Relaxed structures: ScP2S4I

Hydrostatic pressure was applied to ScP2S4I. The atoms and the lattice relaxed at each pressure.

ScP2S4I (P4/mmm), unstable to distortion according to a learned potential, relaxed in AM05 (SIESTA):
{"group": "P4/mmm", "cell": {"a": 4.398, "c": 9.981}, "sites": [["I", "1a", 0, 0, 0], ["P", "2g", 0, 0, 0.2685], ["S", "4i", 0, 0.5, 0.3421], ["Sc", "1d", 0.5, 0.5, 0.5]]}

ScP2S4I (P4/mmm), at 1.5 GPa, relaxed in r2SCAN (VASP):
{"group": "P4/mmm", "cell": {"a": 4.402, "c": 9.876}, "sites": [["I", "1a", 0, 0, 0], ["P", "2g", 0, 0, 0.2689], ["S", "4i", 0, 0.5, 0.3388], ["Sc", "1d", 0.5, 0.5, 0.5]]}

ScP2S4I (P4/mmm), at 1.5 GPa, relaxed in PBEsol (VASP):
{"group": "P4/mmm", "cell": {"a": 4.36, "c": 9.838}, "sites": [["I", "1a", 0, 0, 0], ["P", "2g", 0, 0, 0.2685], ["S", "4i", 0, 0.5, 0.3404], ["Sc", "1d", 0.5, 0.5, 0.5]]}

ScP2S4I (P4/mmm), at 3 GPa, relaxed in r2SCAN (VASP):
{"group": "P4/mmm", "cell": {"a": 4.402, "c": 9.609}, "sites": [["I", "1a", 0, 0, 0], ["P", "2g", 0, 0, 0.2729], ["S", "4i", 0, 0.5, 0.3359], ["Sc", "1d", 0.5, 0.5, 0.5]]}

ScP2S4I (P4/mmm), at 3 GPa, relaxed in PBEsol (VASP):
{"group": "P4/mmm", "cell": {"a": 4.351, "c": 9.648}, "sites": [["I", "1a", 0, 0, 0], ["P", "2g", 0, 0, 0.2708], ["S", "4i", 0, 0.5, 0.3385], ["Sc", "1d", 0.5, 0.5, 0.5]]}

ScP2S4I (P4/mmm), at 4.5 GPa, relaxed in r2SCAN (VASP):
{"group": "P4/mmm", "cell": {"a": 4.386, "c": 9.468}, "sites": [["I", "1a", 0, 0, 0], ["P", "2g", 0, 0, 0.2746], ["S", "4i", 0, 0.5, 0.334], ["Sc", "1d", 0.5, 0.5, 0.5]]}

ScP2S4I (P4/mmm), at 4.5 GPa, relaxed in PBEsol (VASP):
{"group": "P4/mmm", "cell": {"a": 4.331, "c": 9.537}, "sites": [["I", "1a", 0, 0, 0], ["P", "2g", 0, 0, 0.2716], ["S", "4i", 0, 0.5, 0.3374], ["Sc", "1d", 0.5, 0.5, 0.5]]}

ScP2S4I (P4/mmm), at 4.5 GPa, relaxed in AM05 (SIESTA):
{"group": "P4/mmm", "cell": {"a": 4.34, "c": 9.568}, "sites": [["I", "1a", 0, 0, 0], ["P", "2g", 0, 0, 0.2716], ["S", "4i", 0, 0.5, 0.3382], ["Sc", "1d", 0.5, 0.5, 0.5]]}

ScP2S4I (P4/mmm), at 6 GPa, relaxed in r2SCAN (VASP):
{"group": "P4/mmm", "cell": {"a": 4.378, "c": 9.299}, "sites": [["I", "1a", 0, 0, 0], ["P", "2g", 0, 0, 0.2774], ["S", "4i", 0, 0.5, 0.332], ["Sc", "1d", 0.5, 0.5, 0.5]]}

ScP2S4I (P4/mmm), at 6 GPa, relaxed in PBEsol (VASP):
{"group": "P4/mmm", "cell": {"a": 4.335, "c": 9.3}, "sites": [["I", "1a", 0, 0, 0], ["P", "2g", 0, 0, 0.276], ["S", "4i", 0, 0.5, 0.3344], ["Sc", "1d", 0.5, 0.5, 0.5]]}

ScP2S4I (P4/mmm), at 6 GPa, relaxed in AM05 (SIESTA):
{"group": "P4/mmm", "cell": {"a": 4.381, "c": 9.109}, "sites": [["I", "1a", 0, 0, 0], ["P", "2g", 0, 0, 0.2823], ["S", "4i", 0, 0.5, 0.3319], ["Sc", "1d", 0.5, 0.5, 0.5]]}
